Relaxed structures from a DFT study of MoO2F adsorbed on Mo(321)

They can include metastable forms and reference structures, such as a clean host or a free molecule. Learned potentials proposed many of the starting structures, and made any amorphous part.

A slab (FMo67O2), relaxed in rev-vdW-DF2 with the first 30 atoms held:
70
Lattice="9.9571 0 0 -1.9914 11.1768 0 0 0 25" pbc="T T F"
Mo 0 0 6
Mo 7.966 1.863 6
Mo 5.974 3.726 6
Mo 3.983 5.588 6
Mo 1.991 7.451 6
Mo 0 9.314 6
Mo 2.987 0.532 6.841
Mo 0.996 2.395 6.841
Mo 8.961 4.258 6.841
Mo 6.97 6.121 6.841
Mo 4.978 7.983 6.841
Mo 2.987 9.846 6.841
Mo 5.974 1.065 7.683
Mo 3.983 2.927 7.683
Mo 1.991 4.79 7.683
Mo 0 6.653 7.683
Mo 7.966 8.516 7.683
Mo 5.974 10.379 7.683
Mo 8.961 1.597 8.525
Mo 6.97 3.46 8.525
Mo 4.978 5.322 8.525
Mo 2.987 7.185 8.525
Mo 0.996 9.048 8.525
Mo -0.996 10.911 8.525
Mo 3.983 0.266 9.366
Mo 1.991 2.129 9.366
Mo 0 3.992 9.366
Mo 7.966 5.854 9.366
Mo 5.974 7.717 9.366
Mo 3.983 9.58 9.366
Mo 6.978 0.793 10.192
Mo 4.987 2.659 10.222
Mo 3.009 4.522 10.223
Mo 1.014 6.379 10.217
Mo -0.972 8.242 10.213
Mo 6.982 10.103 10.22
Mo 0.036 1.31 11.072
Mo 7.988 3.181 11.05
Mo 6.014 5.035 11.069
Mo 4.024 6.899 11.072
Mo 2.041 8.757 11.074
Mo 0.038 10.619 11.055
Mo 4.991 0 11.871
Mo 3.032 1.866 11.908
Mo 1.024 3.696 11.922
Mo -0.963 5.575 11.911
Mo 7.007 7.419 11.903
Mo 5.004 9.306 11.922
Mo 7.954 0.559 12.732
Mo 5.961 2.392 12.757
Mo 3.989 4.287 12.799
Mo 2.014 6.101 12.773
Mo 0.033 7.977 12.766
Mo 7.999 9.816 12.82
Mo 1.01 0.969 13.507
Mo 6.947 4.793 13.492
Mo 4.945 6.675 13.494
Mo 2.985 8.537 13.486
Mo 1.025 10.389 13.48
Mo 8.897 2.98 13.565
Mo 3.991 1.566 14.222
Mo 1.861 3.424 14.239
Mo -0.033 5.409 14.233
Mo 7.93 7.177 14.248
Mo 6.041 9.032 14.295
Mo 3.984 10.934 14.33
O 0.215 2.124 15.012
Mo 8.793 0.54 15.104
O 5.379 10.355 15.66
F 8.274 1.427 16.723

A slab (FMo67O2), relaxed in rev-vdW-DF2 with the first 30 atoms held:
70
Lattice="9.9571 0 0 -1.9914 11.1768 0 0 0 25" pbc="T T F"
Mo 0 0 6
Mo 7.966 1.863 6
Mo 5.974 3.726 6
Mo 3.983 5.588 6
Mo 1.991 7.451 6
Mo 0 9.314 6
Mo 2.987 0.532 6.841
Mo 0.996 2.395 6.841
Mo 8.961 4.258 6.841
Mo 6.97 6.121 6.841
Mo 4.978 7.983 6.841
Mo 2.987 9.846 6.841
Mo 5.974 1.065 7.683
Mo 3.983 2.927 7.683
Mo 1.991 4.79 7.683
Mo 0 6.653 7.683
Mo 7.966 8.516 7.683
Mo 5.974 10.379 7.683
Mo 8.961 1.597 8.525
Mo 6.97 3.46 8.525
Mo 4.978 5.322 8.525
Mo 2.987 7.185 8.525
Mo 0.996 9.048 8.525
Mo -0.996 10.911 8.525
Mo 3.983 0.266 9.366
Mo 1.991 2.129 9.366
Mo 0 3.992 9.366
Mo 7.966 5.854 9.366
Mo 5.974 7.717 9.366
Mo 3.983 9.58 9.366
Mo 6.976 0.794 10.177
Mo 4.991 2.662 10.223
Mo 3.004 4.523 10.224
Mo 1.012 6.378 10.218
Mo -0.97 8.235 10.211
Mo 6.984 10.106 10.219
Mo 0.044 10.614 11.043
Mo 0.038 1.318 11.074
Mo 7.998 3.175 11.075
Mo 6.008 5.04 11.072
Mo 4.02 6.898 11.072
Mo 2.039 8.757 11.074
Mo 3.033 1.862 11.898
Mo 1.02 3.692 11.929
Mo -0.966 5.561 11.923
Mo 7.005 7.426 11.906
Mo 5.005 9.307 11.918
Mo 3.008 11.174 11.865
Mo 7.969 0.553 12.712
Mo 5.956 2.391 12.727
Mo 3.982 4.29 12.8
Mo 2.018 6.097 12.781
Mo 0.035 7.976 12.768
Mo 8.016 9.8 12.803
Mo 1.035 0.955 13.49
Mo 6.909 4.83 13.492
Mo 4.942 6.69 13.503
Mo 2.998 8.549 13.491
Mo 1.028 10.389 13.481
Mo 8.798 3.006 13.693
Mo 3.994 1.561 14.207
Mo 1.856 3.414 14.237
Mo -0.027 5.394 14.229
Mo 7.918 7.201 14.255
Mo 6.054 9.055 14.299
Mo 3.968 10.937 14.332
Mo 8.798 0.566 15.001
O 0.291 2.071 15.029
F 7.86 2.346 15.633
O 5.406 10.455 15.674

A slab (FMo67O2), relaxed in rev-vdW-DF2 with the first 30 atoms held:
70
Lattice="9.9571 0 0 -1.9914 11.1768 0 0 0 25" pbc="T T F"
Mo 0 0 6
Mo 7.966 1.863 6
Mo 5.974 3.726 6
Mo 3.983 5.588 6
Mo 1.991 7.451 6
Mo 0 9.314 6
Mo 2.987 0.532 6.841
Mo 0.996 2.395 6.841
Mo 8.961 4.258 6.841
Mo 6.97 6.121 6.841
Mo 4.978 7.983 6.841
Mo 2.987 9.846 6.841
Mo 5.974 1.065 7.683
Mo 3.983 2.927 7.683
Mo 1.991 4.79 7.683
Mo 0 6.653 7.683
Mo 7.966 8.516 7.683
Mo 5.974 10.379 7.683
Mo 8.961 1.597 8.525
Mo 6.97 3.46 8.525
Mo 4.978 5.322 8.525
Mo 2.987 7.185 8.525
Mo 0.996 9.048 8.525
Mo -0.996 10.911 8.525
Mo 3.983 0.266 9.366
Mo 1.991 2.129 9.366
Mo 0 3.992 9.366
Mo 7.966 5.854 9.366
Mo 5.974 7.717 9.366
Mo 3.983 9.58 9.366
Mo 6.99 0.794 10.219
Mo 4.989 2.657 10.225
Mo 3 4.521 10.176
Mo 1.018 6.391 10.215
Mo -0.969 8.249 10.216
Mo 6.987 10.112 10.213
Mo 0.041 1.314 11.075
Mo 7.998 3.172 11.065
Mo 6.013 5.031 11.084
Mo 4.025 6.888 11.071
Mo 2.043 8.758 11.059
Mo 0.043 10.622 11.064
Mo 1.008 3.727 11.84
Mo 2.992 1.85 11.912
Mo -0.961 5.585 11.893
Mo 7.008 7.424 11.917
Mo 5.017 9.292 11.9
Mo 3.02 11.149 11.909
Mo 2.004 6.1 12.731
Mo 8.003 9.851 12.75
Mo 7.992 0.529 12.767
Mo 5.988 2.361 12.828
Mo 3.965 4.232 12.753
Mo 0.013 7.997 12.788
Mo 1.006 1.104 13.486
Mo 8.969 2.943 13.484
Mo 6.976 4.735 13.529
Mo 2.976 8.513 13.489
Mo 0.976 10.391 13.49
Mo 4.973 6.709 13.592
Mo -0.013 5.312 14.199
Mo 7.968 7.21 14.208
Mo 5.965 9.092 14.213
Mo 3.978 10.848 14.25
Mo 4.085 1.495 14.305
Mo 1.925 3.562 14.364
O 5.885 5.539 15.139
Mo 4.644 4.091 15.209
O 2.864 4.182 15.896
F 4.566 2.236 16.201

A slab (FMo67O2), relaxed in rev-vdW-DF2 with the first 30 atoms held:
70
Lattice="9.9571 0 0 -1.9914 11.1768 0 0 0 25" pbc="T T F"
Mo 0 0 6
Mo 7.966 1.863 6
Mo 5.974 3.726 6
Mo 3.983 5.588 6
Mo 1.991 7.451 6
Mo 0 9.314 6
Mo 2.987 0.532 6.841
Mo 0.996 2.395 6.841
Mo 8.961 4.258 6.841
Mo 6.97 6.121 6.841
Mo 4.978 7.983 6.841
Mo 2.987 9.846 6.841
Mo 5.974 1.065 7.683
Mo 3.983 2.927 7.683
Mo 1.991 4.79 7.683
Mo 0 6.653 7.683
Mo 7.966 8.516 7.683
Mo 5.974 10.379 7.683
Mo 8.961 1.597 8.525
Mo 6.97 3.46 8.525
Mo 4.978 5.322 8.525
Mo 2.987 7.185 8.525
Mo 0.996 9.048 8.525
Mo -0.996 10.911 8.525
Mo 3.983 0.266 9.366
Mo 1.991 2.129 9.366
Mo 0 3.992 9.366
Mo 7.966 5.854 9.366
Mo 5.974 7.717 9.366
Mo 3.983 9.58 9.366
Mo 6.997 0.784 10.194
Mo 4.986 2.659 10.2
Mo 3 4.516 10.214
Mo 1.024 6.388 10.226
Mo -0.973 8.25 10.203
Mo 6.981 10.105 10.213
Mo 0.032 1.317 11.072
Mo 8.015 3.185 11.073
Mo 6.021 5.031 11.06
Mo 4.026 6.876 11.102
Mo 2.043 8.749 11.07
Mo 0.029 10.607 11.062
Mo 2.98 1.852 11.866
Mo 1.027 3.728 11.89
Mo -0.94 5.588 11.891
Mo 7.006 7.42 11.923
Mo 4.999 9.312 11.917
Mo 3.014 11.139 11.902
Mo 6.018 2.33 12.688
Mo 7.981 0.512 12.767
Mo 4.002 4.231 12.802
Mo 2.012 6.084 12.776
Mo 0.021 7.973 12.773
Mo 7.973 9.829 12.75
Mo 0.947 1.111 13.469
Mo 8.959 2.957 13.528
Mo 6.97 4.791 13.543
Mo 2.99 8.551 13.51
Mo 0.945 10.339 13.479
Mo 4.961 6.738 13.566
Mo 3.818 1.478 14.195
Mo -0.026 5.294 14.221
Mo 7.987 7.194 14.237
Mo 5.953 9.042 14.233
Mo 4.013 10.966 14.336
Mo 1.999 3.462 14.392
O 5.138 4.915 14.578
Mo 5.605 2.98 15.082
O 3.487 2.943 15.615
F 6.214 1.23 16.019
